Relaxed structures from a DFT study of interstitial Cu at the As core of the 30° Shockley partial in GaAs (F-43m)

They can include metastable forms and reference structures, such as a clean host or a free molecule. Learned potentials proposed many of the starting structures, and made any amorphous part.

The defect in the dipole's cell (As288CuGa288, charge -2, net moment 1 μB), relaxed in r2SCAN:
577
Lattice="21.4436 -19.6645 0.9696 20.3312 19.6645 -0.8532 0 0 16.0337" pbc="T T T"
As 12.495 9.406 -0.363
Ga 28.732 10.249 -0.284
As 17.194 6.13 -0.189
As 24.155 6.129 -0.153
Ga 19.513 6.942 -0.154
Ga 26.461 6.95 -0.205
As 19.492 9.397 -0.164
As 26.434 9.401 -0.207
Ga 14.828 10.215 -0.235
Ga 21.809 10.215 -0.156
As 14.854 12.676 -0.205
Ga 24.218 3.677 -0.101
As 21.817 12.67 -0.118
Ga 17.186 13.487 -0.129
Ga 24.131 13.496 -0.144
As 24.169 15.95 -0.065
Ga 15.116 0.399 0.029
As 17.245 15.942 -0.041
Ga 19.576 16.776 -0.01
As 12.834 -0.434 0.089
Ga 26.859 -2.857 0.233
Ga 12.947 -2.888 0.263
As 31.641 -3.584 0.393
Ga 10.712 -6.19 0.45
Ga 31.623 -6.067 0.493
As 10.678 -3.758 0.456
As 8.397 -6.982 0.603
Ga 6.149 -2.872 0.744
Ga 33.997 -2.807 0.862
As 6.237 -0.407 0.931
Ga 3.968 0.418 0.971
As 41.188 -0.425 1.12
Ga 38.911 0.413 1.172
As 4.226 2.876 1.214
As 34.157 -0.365 1.282
Ga 6.592 3.671 1.291
As 6.642 6.137 1.378
Ga 34.488 3.748 1.508
As 34.529 6.188 1.538
Ga 8.988 6.924 1.549
Ga 11.328 10.253 1.614
As 11.413 2.806 1.685
As 32.188 2.998 1.675
As 13.687 6.125 1.717
Ga 29.91 7.007 1.672
As 29.894 9.445 1.695
Ga 13.731 3.662 1.792
Ga 27.678 3.685 1.849
As 27.624 6.141 1.791
Ga 16.013 6.942 1.801
As 16.001 9.401 1.782
As 22.964 9.392 1.845
Ga 18.326 10.214 1.838
Ga 25.274 10.21 1.808
As 25.267 12.657 1.845
As 18.433 2.857 1.9
As 25.382 2.859 1.907
Ga 20.742 3.671 1.913
As 20.681 6.125 1.858
Ga 22.992 6.941 1.852
As 18.342 12.671 1.876
Ga 20.665 13.491 1.897
As 23.221 -0.418 2.042
As 30.04 -0.407 1.952
Ga 18.569 0.405 2.038
Ga 25.519 0.406 2.006
As 20.714 15.946 1.982
Ga 23.036 16.782 1.964
As 16.277 -0.416 2.061
Ga 11.701 0.386 2.11
As 18.724 -16.788 2.213
Ga 21.039 -15.958 2.184
As 21.046 -3.685 2.183
Ga 16.398 -2.868 2.195
Ga 23.355 -2.87 2.187
As 21.107 -13.502 2.256
Ga 16.501 -12.667 2.312
Ga 23.429 -12.684 2.269
As 16.506 -10.219 2.331
As 23.452 -10.226 2.291
Ga 18.814 -9.405 2.289
Ga 25.778 -9.415 2.337
As 18.793 -6.953 2.268
As 25.769 -6.957 2.306
Ga 14.156 -6.148 2.332
Ga 21.103 -6.138 2.253
As 14.107 -3.7 2.27
As 28.051 -3.678 2.281
Ga 30.371 -2.82 2.319
As 9.524 -0.602 2.284
Ga 11.877 -9.42 2.445
Ga 28.094 -6.135 2.376
Ga 32.165 0.658 2.376
As 30.45 -10.26 2.48
As 11.857 -6.979 2.454
As 32.792 -6.933 2.534
Ga 9.555 -2.989 2.524
Ga 7.24 -6.189 2.634
As 7.248 -3.756 2.711
Ga 35.134 -6.15 2.757
As 35.187 -3.692 2.845
Ga 37.544 -2.891 2.943
As 2.83 -0.417 2.973
Ga 0.548 0.418 3.035
Ga 7.448 0.417 2.964
As 37.776 -0.438 3.158
Ga 35.498 0.365 3.251
As 7.776 2.848 3.311
As 35.614 2.853 3.462
Ga 10.163 3.59 3.616
As 10.16 6.078 3.59
Ga 33.378 7.003 3.556
As 12.494 9.407 3.646
Ga 31.083 3.854 3.689
As 31.051 6.269 3.68
Ga 12.49 6.929 3.695
Ga 28.739 10.232 3.725
As 14.936 2.848 3.835
As 28.841 2.866 3.84
As 17.193 6.128 3.821
Ga 26.465 6.954 3.801
As 19.492 9.396 3.844
As 26.434 9.402 3.802
Ga 14.826 10.22 3.774
As 14.847 12.684 3.806
As 21.916 2.855 3.928
Ga 17.25 3.672 3.885
Ga 24.217 3.673 3.906
As 24.16 6.127 3.854
Ga 19.512 6.941 3.855
Ga 21.809 10.214 3.853
As 21.817 12.668 3.891
Ga 17.181 13.49 3.884
Ga 24.132 13.492 3.867
As 24.169 15.946 3.945
As 19.757 -0.415 4.046
Ga 22.052 0.402 4.032
Ga 28.912 0.385 3.976
As 17.235 15.945 3.978
Ga 19.567 16.777 4.002
As 12.849 -0.443 4.132
As 26.629 -0.42 4.052
Ga 15.123 0.398 4.066
As 22.183 -16.784 4.18
Ga 17.576 -15.964 4.235
Ga 24.52 -15.959 4.194
As 17.573 -3.687 4.201
As 24.533 -3.692 4.215
Ga 19.872 -2.867 4.173
Ga 26.849 -2.865 4.25
As 17.641 -13.506 4.299
As 24.587 -13.5 4.274
Ga 19.953 -12.685 4.268
Ga 26.924 -12.693 4.342
As 19.969 -10.228 4.29
Ga 15.348 -9.405 4.344
Ga 22.286 -9.411 4.291
As 15.326 -6.959 4.326
As 22.27 -6.957 4.267
Ga 17.628 -6.138 4.269
Ga 24.589 -6.145 4.294
Ga 12.952 -2.893 4.283
As 13.045 -10.226 4.426
As 26.953 -10.227 4.355
As 29.298 -6.935 4.407
As 31.656 -3.583 4.398
Ga 29.287 -9.411 4.459
Ga 10.708 -6.192 4.491
Ga 31.627 -6.067 4.499
As 10.685 -3.759 4.521
As 8.397 -6.994 4.616
Ga 6.155 -2.895 4.757
Ga 34.035 -2.845 4.855
As 6.287 -0.433 4.933
Ga 32.247 0.654 4.859
Ga 4.013 0.419 4.982
As 41.153 -0.422 5.138
Ga 38.866 0.413 5.208
As 4.236 2.878 5.223
As 34.365 -0.431 5.279
Ga 6.596 3.679 5.307
As 6.643 6.142 5.388
Ga 34.508 3.753 5.482
As 34.536 6.192 5.535
As 32.225 2.978 5.638
Ga 8.989 6.924 5.563
Ga 11.327 10.254 5.623
As 11.396 2.791 5.687
As 13.681 6.115 5.727
Ga 29.904 7.012 5.713
As 29.894 9.445 5.72
Ga 13.721 3.647 5.801
Ga 27.67 3.688 5.827
As 27.618 6.142 5.8
Ga 16.008 6.937 5.809
As 15.999 9.397 5.788
Ga 18.325 10.21 5.845
Ga 25.274 10.208 5.819
As 30.238 -0.349 5.947
As 18.44 2.857 5.908
As 25.376 2.858 5.916
Ga 20.747 3.672 5.922
As 20.683 6.125 5.866
Ga 22.994 6.94 5.858
As 22.964 9.392 5.853
As 18.343 12.665 5.882
As 25.266 12.655 5.857
Ga 20.664 13.489 5.904
Ga 18.601 0.406 6.04
Ga 25.483 0.404 6.04
As 20.715 15.943 5.986
Ga 23.034 16.781 5.972
As 16.322 -0.422 6.063
As 23.197 -0.422 6.062
Ga 11.599 0.353 6.092
As 18.714 -16.787 6.225
Ga 21.034 -15.959 6.195
As 21.042 -3.687 6.192
Ga 16.412 -2.874 6.2
Ga 23.351 -2.872 6.197
As 21.104 -13.501 6.265
Ga 16.506 -12.665 6.316
Ga 23.428 -12.682 6.279
As 16.507 -10.218 6.338
As 23.453 -10.223 6.3
Ga 18.815 -9.404 6.297
Ga 25.781 -9.411 6.348
As 18.792 -6.953 6.276
As 25.777 -6.95 6.314
Ga 14.166 -6.157 6.338
Ga 21.101 -6.139 6.262
As 14.126 -3.709 6.277
As 28.074 -3.659 6.286
Ga 30.399 -2.782 6.317
Ga 11.887 -9.45 6.45
Ga 28.105 -6.122 6.383
As 30.45 -10.26 6.491
As 11.88 -7.022 6.454
As 32.788 -6.933 6.545
Ga 7.24 -6.192 6.645
Ga 9.544 -2.977 6.566
As 7.243 -3.76 6.733
Ga 35.128 -6.148 6.776
As 35.171 -3.689 6.879
Ga 37.522 -2.878 6.96
As 9.582 -0.609 7.033
As 2.835 -0.418 6.96
Ga 0.56 0.419 7.021
Ga 7.399 0.392 6.981
As 37.693 -0.417 7.202
Ga 35.402 0.446 7.334
As 7.764 2.831 7.317
As 35.595 2.904 7.481
Ga 10.157 3.571 7.627
As 10.158 6.065 7.601
Ga 33.38 6.978 7.564
Ga 31.083 3.731 7.676
As 31.071 6.18 7.679
Ga 12.486 6.925 7.702
As 12.493 9.403 7.654
Ga 28.73 10.242 7.736
As 14.941 2.843 7.84
As 28.811 2.886 7.839
As 17.194 6.129 7.828
Ga 26.46 6.946 7.813
As 26.432 9.396 7.812
Ga 14.826 10.213 7.782
As 14.852 12.674 7.811
Ga 28.995 0.442 7.911
As 21.918 2.854 7.939
Ga 17.25 3.673 7.89
Ga 24.219 3.676 7.916
As 24.155 6.127 7.864
Ga 19.513 6.941 7.863
As 19.491 9.396 7.853
Ga 21.808 10.213 7.862
As 21.812 12.667 7.9
Ga 17.184 13.486 7.887
Ga 24.126 13.492 7.877
As 26.696 -0.409 8.03
Ga 15.159 0.391 8.05
As 17.243 15.941 7.974
As 24.159 15.944 7.956
Ga 19.573 16.775 8.005
As 12.898 -0.441 8.086
As 19.754 -0.417 8.065
Ga 22.043 0.402 8.053
As 22.187 -16.783 8.186
Ga 17.576 -15.957 8.249
Ga 24.523 -15.958 8.204
As 17.575 -3.691 8.213
As 24.54 -3.684 8.221
Ga 19.873 -2.869 8.185
As 17.638 -13.5 8.31
As 24.588 -13.5 8.281
Ga 19.951 -12.681 8.277
As 19.97 -10.225 8.299
Ga 22.287 -9.408 8.3
As 15.327 -6.967 8.337
As 22.272 -6.953 8.275
Ga 17.628 -6.142 8.28
Ga 24.592 -6.139 8.301
Ga 12.958 -2.896 8.279
Ga 26.858 -2.857 8.25
Ga 26.926 -12.698 8.355
As 13.045 -10.248 8.439
As 26.952 -10.231 8.366
Ga 15.346 -9.415 8.354
As 29.294 -6.936 8.417
As 31.641 -3.584 8.41
Ga 29.286 -9.412 8.468
Ga 10.734 -6.259 8.483
Ga 31.622 -6.066 8.51
As 10.724 -3.854 8.494
As 8.399 -6.993 8.626
Ga 6.134 -2.871 8.768
Ga 33.997 -2.806 8.879
As 6.206 -0.412 8.96
Ga 3.951 0.421 8.999
As 41.183 -0.425 9.126
Ga 38.907 0.414 9.182
As 4.226 2.876 9.237
As 34.158 -0.364 9.298
Ga 6.599 3.656 9.321
As 6.643 6.127 9.4
Ga 34.488 3.747 9.527
As 34.529 6.187 9.557
Ga 8.988 6.919 9.57
Ga 11.327 10.252 9.631
As 11.416 2.783 9.697
As 32.188 2.997 9.693
As 13.686 6.119 9.732
Ga 29.909 7.002 9.69
As 29.896 9.437 9.713
Ga 13.727 3.654 9.804
As 27.623 6.138 9.808
Ga 16.011 6.939 9.817
As 15.999 9.399 9.799
Ga 25.275 10.212 9.825
As 9.495 -0.62 9.936
As 18.438 2.857 9.916
As 25.382 2.858 9.925
Ga 20.745 3.673 9.929
Ga 27.678 3.683 9.866
As 20.683 6.126 9.875
Ga 22.993 6.942 9.868
As 22.965 9.393 9.862
Ga 18.324 10.212 9.855
As 18.339 12.669 9.893
As 25.27 12.659 9.862
Ga 20.66 13.489 9.914
As 30.04 -0.406 9.97
Ga 25.519 0.405 10.024
As 20.705 15.944 9.999
Ga 23.023 16.78 9.981
As 16.316 -0.421 10.074
As 23.221 -0.418 10.063
Ga 11.697 0.341 10.071
Ga 18.595 0.407 10.055
As 18.722 -16.787 10.23
Ga 21.037 -15.957 10.201
As 21.046 -3.685 10.202
Ga 16.412 -2.873 10.21
Ga 23.356 -2.87 10.205
As 21.105 -13.501 10.272
Ga 16.5 -12.668 10.33
Ga 23.428 -12.683 10.286
As 23.45 -10.225 10.308
Ga 18.814 -9.404 10.307
As 18.793 -6.953 10.287
As 25.768 -6.956 10.323
Ga 14.166 -6.157 10.347
Ga 21.103 -6.138 10.271
As 14.126 -3.709 10.281
As 28.051 -3.678 10.299
Ga 30.37 -2.819 10.336
As 16.505 -10.219 10.351
Ga 25.777 -9.414 10.355
Ga 28.093 -6.135 10.394
Ga 32.166 0.657 10.394
As 30.45 -10.263 10.498
Ga 11.89 -9.459 10.464
As 11.885 -7.032 10.473
Ga 9.569 -2.972 10.483
As 32.791 -6.934 10.55
Ga 7.242 -6.178 10.65
As 7.257 -3.744 10.728
Ga 35.133 -6.15 10.774
As 35.186 -3.692 10.862
Ga 37.543 -2.891 10.959
As 2.795 -0.419 10.982
Ga 0.524 0.42 11.047
Ga 7.51 0.356 10.979
As 37.777 -0.437 11.173
Ga 35.499 0.365 11.268
As 7.792 2.814 11.33
As 35.613 2.853 11.481
Ga 10.171 3.574 11.63
As 10.164 6.067 11.606
Ga 33.381 6.998 11.581
Ga 31.083 3.853 11.707
As 31.051 6.267 11.698
Ga 12.49 6.928 11.709
As 12.494 9.406 11.662
Ga 28.739 10.233 11.739
As 14.939 2.85 11.847
As 17.194 6.129 11.836
Ga 26.465 6.954 11.818
As 26.435 9.402 11.818
Ga 14.826 10.22 11.791
As 14.846 12.684 11.822
As 21.916 2.855 11.946
As 28.841 2.865 11.858
Ga 17.251 3.673 11.899
Ga 24.217 3.674 11.923
As 24.16 6.127 11.871
Ga 19.512 6.941 11.871
As 19.491 9.396 11.861
Ga 21.808 10.214 11.87
As 21.815 12.668 11.907
Ga 17.179 13.489 11.901
Ga 24.128 13.492 11.881
Ga 15.136 0.399 12.048
Ga 28.912 0.384 11.995
As 17.233 15.945 11.996
As 24.163 15.945 11.958
Ga 19.564 16.777 12.02
As 12.869 -0.442 12.105
As 19.758 -0.415 12.074
As 26.629 -0.42 12.071
Ga 22.052 0.403 12.055
As 22.178 -16.783 12.196
Ga 24.515 -15.956 12.212
As 17.575 -3.687 12.223
As 24.533 -3.691 12.233
Ga 19.874 -2.866 12.194
Ga 17.575 -15.964 12.253
As 17.641 -13.505 12.317
As 24.585 -13.498 12.29
Ga 19.952 -12.684 12.285
As 19.968 -10.227 12.308
Ga 22.285 -9.411 12.309
As 15.327 -6.958 12.349
As 22.269 -6.956 12.285
Ga 17.63 -6.137 12.29
Ga 24.588 -6.144 12.311
Ga 12.962 -2.893 12.279
Ga 26.849 -2.864 12.267
Ga 26.924 -12.696 12.36
As 26.952 -10.229 12.372
Ga 15.349 -9.404 12.364
As 29.298 -6.936 12.424
As 31.656 -3.583 12.415
As 13.049 -10.233 12.458
Ga 29.287 -9.412 12.476
Ga 10.719 -6.212 12.474
Ga 31.627 -6.067 12.516
As 10.704 -3.787 12.477
As 8.401 -6.993 12.627
Ga 6.142 -2.881 12.769
Ga 34.035 -2.845 12.873
As 6.228 -0.417 12.945
Ga 32.249 0.653 12.877
Ga 3.967 0.422 12.985
As 41.148 -0.422 13.158
Ga 38.862 0.413 13.227
As 4.23 2.877 13.238
As 34.368 -0.432 13.296
Ga 6.6 3.664 13.31
As 6.644 6.133 13.402
Ga 34.509 3.753 13.503
As 34.537 6.191 13.56
Ga 8.99 6.919 13.574
Ga 11.327 10.252 13.639
As 9.44 -0.582 13.724
As 11.417 2.79 13.707
As 32.225 2.977 13.656
As 13.686 6.122 13.741
Ga 29.905 7.015 13.73
As 29.894 9.449 13.736
Ga 13.728 3.658 13.815
Ga 27.67 3.69 13.844
As 27.619 6.144 13.817
Ga 16.012 6.941 13.824
As 16.001 9.4 13.805
Ga 25.276 10.213 13.834
As 18.436 2.858 13.925
As 25.376 2.859 13.933
Ga 20.745 3.672 13.939
As 20.683 6.126 13.883
Ga 22.994 6.941 13.875
As 22.965 9.394 13.869
Ga 18.326 10.211 13.862
As 18.344 12.666 13.899
As 25.27 12.661 13.869
Ga 20.665 13.489 13.921
As 30.239 -0.349 13.964
As 20.715 15.944 14.003
Ga 23.034 16.782 13.986
As 16.294 -0.417 14.079
As 23.196 -0.421 14.083
Ga 11.648 0.346 14.079
Ga 18.583 0.406 14.061
Ga 25.483 0.405 14.059
As 18.712 -16.788 14.243
Ga 21.032 -15.958 14.212
As 21.041 -3.686 14.213
Ga 16.405 -2.869 14.219
Ga 23.35 -2.872 14.216
As 21.104 -13.501 14.282
Ga 16.506 -12.664 14.335
Ga 23.427 -12.681 14.295
As 23.453 -10.223 14.317
Ga 18.815 -9.403 14.316
As 18.791 -6.952 14.297
As 25.777 -6.949 14.331
Ga 21.101 -6.138 14.281
As 14.115 -3.699 14.293
As 28.075 -3.659 14.303
Ga 30.399 -2.783 14.334
As 16.507 -10.216 14.359
Ga 25.781 -9.41 14.363
Ga 14.161 -6.148 14.356
Ga 28.105 -6.122 14.399
As 30.451 -10.264 14.506
Ga 11.883 -9.434 14.473
As 11.87 -6.999 14.472
Ga 9.541 -2.925 14.477
As 32.788 -6.934 14.561
Ga 7.244 -6.182 14.653
As 7.251 -3.746 14.734
Ga 35.128 -6.148 14.793
As 35.171 -3.689 14.897
Ga 37.523 -2.879 14.979
As 2.825 -0.418 14.98
Ga 0.553 0.419 15.044
Ga 7.451 0.405 14.968
As 37.695 -0.419 15.224
As 7.775 2.84 15.332
Ga 35.404 0.444 15.353
As 35.597 2.902 15.5
Ga 10.164 3.578 15.633
As 10.162 6.07 15.616
Ga 33.377 6.989 15.585
Ga 31.083 3.733 15.693
As 31.071 6.184 15.696
Ga 12.49 6.928 15.718
Ga 28.996 0.444 15.928
As 14.937 2.851 15.857
As 28.812 2.888 15.856
Ga 17.25 3.673 15.908
Cu 9.424 -0.665 16.029
As 26.698 -0.408 16.046
As 21.916 2.855 15.956
As 19.74 -0.416 16.085
Ga 22.034 0.402 16.071
As 22.186 -16.783 16.201
Ga 24.521 -15.957 16.215
As 17.566 -3.687 16.232
As 24.541 -3.684 16.238
Ga 19.867 -2.868 16.203
Ga 17.577 -15.958 16.267
As 17.64 -13.501 16.327
As 24.588 -13.499 16.297
Ga 19.952 -12.682 16.295
As 19.971 -10.226 16.316
Ga 22.288 -9.409 16.317
As 22.274 -6.953 16.292
Ga 17.623 -6.138 16.299
Ga 24.593 -6.14 16.317
Ga 26.926 -12.697 16.365
As 26.953 -10.23 16.38
Ga 15.343 -9.408 16.372
As 15.319 -6.96 16.356
As 29.295 -6.936 16.433
As 13.039 -10.232 16.463
Ga 29.286 -9.412 16.482
